Relaxed structures from a DFT study of these cases:
- an O vacancy near the interface of amorphous SiO2 on amorphous InGaZnO4
- an O vacancy with added N near the interface of amorphous SiO2 on amorphous InGaZnO4

They can include metastable forms and reference structures, such as a clean host or a free molecule. Learned potentials proposed many of the starting structures, and made any amorphous part.

A periodic cell (Ga20In20NO149Si35Zn20, charge -1), relaxed in HSE06:
245
Lattice="11 0 0 0 11 0 0 0 26.3236" pbc="T T T"
Si 9.302 10.076 0.078
O 7.612 9.964 0.16
O 9.735 0.553 0.376
O 6.711 1.9 0.407
O 1.551 7.502 0.526
Zn 8.842 2.16 0.604
O 4.643 3.764 0.556
Zn 0.422 5.811 0.608
Ga 6.277 0.16 0.722
O 2.179 2.51 0.727
O 2.162 10.472 0.818
In 5.386 5.802 0.917
O 9.514 6.066 0.982
O 6.631 7.465 1.112
O 9.984 9.052 1.16
In 8.602 7.614 1.869
Ga 0.946 8.711 1.939
Zn 2.993 3.881 2
In 1.93 1.012 2.212
O 9.049 3.226 2.192
O 1.045 4.732 2.193
O 6.063 10.767 2.479
O 4.33 5.401 2.68
Zn 4.641 9.376 2.774
Ga 10.692 3.601 2.875
O 2.742 8.462 2.852
O 10.985 7.478 3.089
O 0.768 10.245 3.122
O 5.995 2.824 3.192
O 0.427 1.983 3.284
O 3.531 10.935 3.362
O 3.119 2.529 3.452
Zn 7.864 2.499 3.499
O 8.169 8.549 3.651
Ga 5.566 4.498 3.805
Zn 3.675 6.987 3.775
O 7.029 5.598 3.93
Zn 0.802 5.898 3.933
Zn 7.432 10.302 3.867
In 5.058 1.19 4.042
Ga 2.253 9.855 4.175
O 8.566 0.841 4.252
O 5.157 8.196 4.301
O 10.372 4.511 4.507
In 10.651 0.622 4.664
In 9.959 8.164 4.774
O 2.434 6.113 4.939
Zn 6.857 7.385 4.881
Ga 2.587 2.192 5.199
O 6.18 10.868 5.275
O 1.753 0.552 5.401
In 8.424 4.933 5.396
O 4.783 4.564 5.466
O 7.315 3.156 5.587
O 2.64 9.003 5.716
O 10.538 9.841 5.712
O 8.606 6.947 5.813
O 4.28 1.863 5.921
Zn 5.091 9.301 6.021
O 0.203 7.01 6.09
O 10.124 1.869 6.306
O 1.892 3.556 6.261
Ga 3.175 4.976 6.301
In 7.956 1.261 6.384
Zn 10.899 3.66 6.365
Ga 1.895 7.53 6.542
Ga 5.663 3.522 6.771
O 6.275 7.955 6.999
O 9.474 4.788 7.285
In 2.053 10.482 7.273
O 3.007 6.381 7.45
Ga 10.04 6.622 7.514
O 8.196 10.525 7.474
O 6.164 1.838 7.624
Zn 10.068 9.833 7.607
O 4.266 10.143 7.586
Ga 4.549 0.956 7.694
O 6.624 4.908 7.686
O 4.02 3.901 7.899
Ga 7.556 8.867 7.944
O 2.782 1.27 8.188
O 9.251 8.128 8.244
O 1.594 8.617 8.18
Zn 10.392 1.657 8.345
Zn 5.744 6.635 8.442
O 0.355 10.994 8.423
O 8.519 2.226 8.464
Ga 2.424 3.03 8.462
Ga 7.979 4.026 8.64
O 0.583 3.265 8.716
O 0.398 6.157 8.766
Ga 6.865 1.452 9.445
In 2.325 6.969 9.415
O 4.374 7.645 9.502
O 5.075 0.694 9.684
Ga 10.801 4.682 9.657
O 6.892 9.118 9.653
In 4.795 9.603 9.814
O 6.654 3.29 9.929
Zn 4.865 4.087 9.867
O 8.968 4.943 9.919
Zn 0.935 9.642 9.989
O 3.153 3.026 10.241
O 6.318 6.15 10.458
O 3.532 5.556 10.566
O 2.862 10.139 10.747
O 10.303 10.358 10.784
O 7.711 0.688 10.894
In 3.156 1.133 10.987
In 8.395 9.573 11.019
O 1.419 8.008 11.084
O 0.591 4.973 11.288
Ga 7.97 5.88 11.25
O 9.784 2.562 11.388
Ga 4.796 6.727 11.368
Zn 2.415 4.276 11.541
O 9.01 7.34 11.655
Ga 10.562 0.924 11.758
In 7.762 2.667 11.841
O 1.272 1.6 11.917
O 4.745 8.515 12.049
O 5.732 2.526 12.322
In 0.176 6.897 12.341
Zn 10.652 3.83 12.616
O 7.621 4.647 12.57
In 2.671 8.962 12.756
O 7.607 9.385 12.94
O 3.625 1.179 13.039
O 4.578 5.689 13.07
O 9.912 0.077 13.322
O 2.232 6.878 13.365
Si 5.144 1.565 13.51
O 2.455 4.166 13.457
O 5.927 0.133 13.589
O 10.347 5.476 13.614
O 10.569 8.483 13.58
Ga 5.718 9.197 13.575
Zn 7.899 0.184 13.722
Zn 8.625 7.887 13.696
O 1.396 10.342 13.756
Si 3.125 5.613 13.889
In 1.868 1.919 13.975
O 8.225 2.082 13.982
In 6.029 4.26 13.956
O 10.863 2.629 14.124
Si 10.861 9.972 14.086
O 3.971 9.333 14.491
O 6.287 7.817 14.586
O 5.196 2.534 14.769
Si 9.461 2.567 14.945
Si 9.708 5.526 15.128
N 8.608 6.762 15.232
O 9.081 4.048 15.442
O 3.385 5.646 15.482
O 6.283 5.338 15.595
Si 6.974 6.78 15.631
O 10.326 10.086 15.631
O 2.135 1.964 15.943
O 0.003 5.648 16.112
Si 4.022 9.699 16.078
O 9.678 1.581 16.208
O 5.335 10.631 16.26
O 7.864 10.787 16.469
Si 9.47 0.034 16.616
O 2.715 10.484 16.599
Si 3.562 5.122 17.003
O 4.363 3.742 17.068
O 6.671 7.346 17.142
O 4.242 8.447 17.053
Si 6.472 0.193 17.233
Si 2.459 0.997 17.154
O 6.287 1.789 17.415
O 2.061 4.936 17.617
Si 0.543 5.493 17.596
Si 4.937 2.536 17.938
Si 5.25 7.481 17.867
O 3.766 1.427 18.028
O 4.388 6.122 17.977
O 9.923 10.769 18.135
O 1.245 0.984 18.224
O 0.537 6.975 18.271
O 10.572 4.535 18.488
O 6.416 10.525 18.709
Si 10.895 0.712 19.025
O 10.044 2.06 19.303
O 5.651 8.082 19.339
O 5.329 3.098 19.416
O 2.561 8.119 19.588
Si 1.13 7.367 19.698
Si 10.318 3.575 19.751
Si 5.814 9.606 19.881
O 4.298 9.983 20.337
O 0.24 0.004 20.427
O 3.093 3.969 20.474
O 0.135 8.37 20.488
O 1.351 6.028 20.564
O 0.62 3.524 20.697
Si 4.68 3.843 20.668
O 9.09 4.106 20.694
Si 3.295 8.831 20.846
O 5.215 5.362 20.857
Si 1.749 4.572 21.097
O 6.683 9.784 21.229
Si 0.573 9.705 21.303
O 4.014 7.669 21.738
O 2.139 9.574 21.698
O 4.974 3.011 22.023
Si 4.975 6.413 22.055
Si 8.809 3.957 22.275
O 6.445 6.947 22.413
O 7.545 3.003 22.543
O 1.884 4.732 22.696
O 10.791 9.804 22.693
O 8.868 8.023 22.828
Si 6.725 10.354 22.756
O 6.055 0.822 22.88
Si 6.106 2.419 22.996
O 10.144 3.434 23.018
O 8.505 5.399 23.007
O 8.306 10.588 23.072
Si 7.821 6.869 23.206
O 4.336 5.578 23.318
Si 9.404 9.459 23.388
O 6.077 9.346 23.816
Si 2.892 5.079 23.891
O 5.777 2.883 24.517
Si 10.556 3.465 24.586
O 2.344 6.367 24.726
O 0.725 2.384 24.843
O 2.95 3.72 24.788
O 7.554 6.914 24.813
O 9.668 9.405 24.972
O 2.973 0.943 25.101
O 2.824 9.103 25.079
O 10.877 4.957 25.176
O 9.129 3.196 25.342
Si 2.241 2.387 25.434
In 8.686 5.283 25.634
In 6.168 8.459 25.618
Si 2.742 7.593 25.708
Si 3.165 10.502 25.878
Si 5.945 3.217 26.088
O 4.294 7.285 26.179
O 6.867 4.558 26.312
O 4.772 10.332 26.311

A periodic cell (Ga20In20NO149Si35Zn20, charge +1), relaxed in HSE06:
245
Lattice="11 0 0 0 11 0 0 0 26.3236" pbc="T T T"
O 6.849 4.566 0.014
O 4.728 10.326 0.041
Si 9.293 10.088 0.096
O 7.6 9.975 0.166
O 9.73 0.559 0.416
O 6.689 1.91 0.408
O 1.539 7.5 0.53
Zn 8.826 2.165 0.579
O 4.618 3.775 0.57
Zn 0.417 5.816 0.589
Ga 6.258 0.169 0.714
O 2.138 2.494 0.724
O 2.104 10.438 0.82
In 5.375 5.818 0.923
O 9.512 6.062 1.003
O 6.616 7.484 1.133
O 9.975 9.058 1.175
In 8.594 7.616 1.872
Ga 0.933 8.738 1.91
Zn 3.003 3.87 1.962
In 1.913 1.004 2.201
O 9.076 3.223 2.175
O 1.063 4.738 2.181
O 6.057 10.788 2.479
O 4.333 5.414 2.691
Zn 4.624 9.386 2.716
O 2.736 8.467 2.843
Ga 10.713 3.606 2.858
O 0 7.496 3.095
O 0.756 10.257 3.136
O 6.02 2.841 3.2
O 0.473 2.015 3.336
O 3.518 10.939 3.349
O 3.152 2.534 3.43
Zn 7.881 2.488 3.454
O 8.176 8.548 3.668
Ga 5.571 4.512 3.796
Zn 3.682 7 3.757
Zn 7.427 10.302 3.841
O 7.036 5.614 3.929
Zn 0.837 5.912 3.877
In 5.05 1.202 4.002
O 8.573 0.839 4.232
Ga 2.256 9.842 4.159
O 5.158 8.224 4.268
O 10.388 4.531 4.491
In 10.654 0.61 4.648
In 9.977 8.163 4.776
Zn 6.859 7.395 4.855
O 2.437 6.141 4.951
Ga 2.57 2.198 5.153
O 6.192 10.902 5.269
O 1.754 0.558 5.406
In 8.446 4.945 5.358
O 4.791 4.576 5.466
O 7.33 3.173 5.611
O 2.641 9.014 5.72
O 10.545 9.842 5.73
O 8.623 6.952 5.841
O 4.267 1.873 5.896
Zn 5.086 9.32 5.96
O 0.215 7.03 6.126
In 7.94 1.237 6.337
O 10.123 1.865 6.293
O 1.899 3.551 6.257
Zn 10.902 3.652 6.299
Ga 3.176 4.969 6.283
Ga 1.926 7.515 6.52
Ga 5.688 3.525 6.74
O 6.252 7.944 6.948
In 2.026 10.486 7.248
O 9.48 4.775 7.277
O 3.033 6.367 7.456
Ga 10.036 6.622 7.51
O 8.182 10.519 7.474
Ga 4.536 0.979 7.61
O 6.16 1.835 7.609
Zn 10.051 9.834 7.606
O 4.284 10.155 7.554
O 6.618 4.9 7.704
O 4.029 3.875 7.906
Ga 7.553 8.841 7.868
O 2.792 1.242 8.217
O 1.654 8.618 8.211
Zn 10.404 1.653 8.298
O 9.237 8.12 8.275
Zn 5.742 6.622 8.375
O 0.348 10.976 8.445
O 8.521 2.189 8.456
Ga 2.432 3.009 8.454
Ga 8.023 4 8.563
O 0.604 3.237 8.724
O 0.398 6.164 8.799
Ga 6.869 1.441 9.401
In 2.344 6.936 9.403
O 4.395 7.644 9.508
O 6.851 9.091 9.574
O 5.084 0.703 9.692
Ga 10.853 4.655 9.65
In 4.77 9.63 9.668
Zn 4.883 4.062 9.799
O 6.686 3.278 9.917
O 9.017 4.84 9.904
Zn 0.955 9.585 9.941
O 3.147 3.022 10.262
O 6.375 6.172 10.422
O 3.601 5.56 10.59
O 2.898 10.108 10.771
O 10.299 10.217 10.79
O 7.725 0.659 10.874
In 8.355 9.552 10.881
In 3.217 1.116 10.96
Ga 8.021 5.824 11.14
O 1.449 7.972 11.111
O 0.64 4.921 11.307
Ga 4.858 6.797 11.28
O 9.867 2.461 11.39
Zn 2.515 4.284 11.589
O 9.084 7.243 11.614
Ga 10.567 0.79 11.715
In 7.839 2.651 11.746
O 1.296 1.373 11.946
O 4.776 8.506 12.11
O 5.769 2.529 12.282
In 0.24 6.824 12.344
O 7.697 4.625 12.506
Zn 10.823 3.691 12.6
In 2.703 8.949 12.712
O 7.541 9.295 12.818
O 3.678 1.178 13.056
O 4.7 5.841 13.124
O 9.912 10.939 13.325
O 2.271 6.951 13.444
Si 5.183 1.615 13.515
O 2.573 4.29 13.479
Zn 8.581 7.782 13.461
Zn 7.936 0.145 13.551
O 5.987 0.191 13.625
O 10.392 5.378 13.634
Ga 5.693 9.312 13.557
In 6.007 4.273 13.676
O 10.48 8.304 13.704
O 8.283 2.035 13.893
Si 3.214 5.705 13.915
O 1.331 10.198 13.875
In 1.789 1.431 14.006
O 10.932 2.528 14.135
Si 10.775 9.819 14.16
O 3.975 9.393 14.506
O 5.306 2.663 14.729
Si 9.5 2.438 14.894
O 7.007 5.675 15.031
N 8.343 6.461 15.027
O 6.433 8.361 14.977
Si 9.742 5.347 15.098
O 9.132 3.917 15.466
O 3.6 5.749 15.503
O 10.189 9.936 15.679
Si 6.932 7.139 15.787
O 2.224 1.877 15.886
Si 4.037 9.732 16.105
O 9.685 1.463 16.158
O 10.767 5.862 16.202
O 5.283 10.738 16.303
O 7.817 10.754 16.61
O 2.718 10.444 16.697
Si 9.423 10.962 16.675
Si 3.499 5.146 17.011
O 4.333 8.442 17.022
O 4.4 3.824 17.075
Si 2.474 0.993 17.182
Si 6.427 0.246 17.304
O 6.552 7.032 17.309
O 6.28 1.85 17.449
O 1.946 4.922 17.413
Si 0.469 5.555 17.62
Si 4.931 2.599 17.976
Si 5.117 7.46 18.013
O 3.752 1.501 18.052
O 4.186 6.155 18.093
O 1.226 1.042 18.197
O 9.952 10.747 18.171
O 0.582 7.016 18.298
O 10.53 4.572 18.494
O 6.316 10.575 18.77
Si 10.902 0.74 19.036
O 10.028 2.081 19.272
O 5.322 3.176 19.436
O 5.614 8.124 19.396
O 2.566 8.143 19.663
Si 10.287 3.589 19.76
Si 1.127 7.404 19.755
Si 5.763 9.658 19.964
O 0.286 0.055 20.433
O 3.066 4.018 20.442
O 4.254 10.013 20.43
O 0.117 8.418 20.501
O 1.304 6.044 20.59
O 0.602 3.539 20.682
Si 4.647 3.894 20.696
O 9.057 4.114 20.688
O 5.177 5.414 20.89
Si 3.262 8.855 20.951
Si 1.724 4.585 21.111
Si 0.545 9.752 21.334
O 6.667 9.811 21.278
O 3.988 7.693 21.822
O 2.093 9.586 21.781
O 4.923 3.043 22.036
Si 4.954 6.434 22.122
Si 8.776 3.977 22.276
O 7.498 3.041 22.535
O 6.423 6.976 22.459
O 1.882 4.723 22.703
O 10.722 9.882 22.688
O 8.838 8.063 22.844
Si 6.681 10.39 22.811
O 6.006 0.856 22.89
Si 6.065 2.453 23.007
O 10.114 3.443 23.002
O 8.496 5.428 22.991
O 8.253 10.623 23.149
Si 7.815 6.889 23.226
O 4.325 5.57 23.363
Si 9.365 9.496 23.418
Si 2.875 5.061 23.916
O 6.01 9.384 23.854
O 5.748 2.916 24.527
Si 10.525 3.463 24.573
O 2.321 6.346 24.746
O 0.688 2.375 24.831
O 2.923 3.695 24.796
O 7.557 6.924 24.835
O 9.67 9.421 24.992
O 2.933 0.92 25.111
O 2.808 9.089 25.078
O 10.851 4.95 25.174
O 9.09 3.2 25.32
Si 2.199 2.365 25.43
In 6.156 8.46 25.634
In 8.673 5.283 25.658
Si 2.728 7.583 25.712
Si 3.128 10.482 25.888
Si 5.922 3.23 26.1
O 4.282 7.284 26.181
